Relaxed crystal structures

La2Co2O5 (Ima2), relaxed in HSE06:
{"group": "Ima2", "cell": {"a": 15.624, "b": 5.765, "c": 5.451}, "sites": [["La", "8c", 0.1101, 0.0216, 0.495], ["Co", "4a", 0, 0, 0.0053], ["Co", "4b", 0.25, 0.9401, 0.9616], ["O", "8c", 0.9841, 0.256, 0.2488], ["O", "8c", 0.1411, 0.0813, 0.0407], ["O", "4b", 0.25, 0.8847, 0.5954]]}
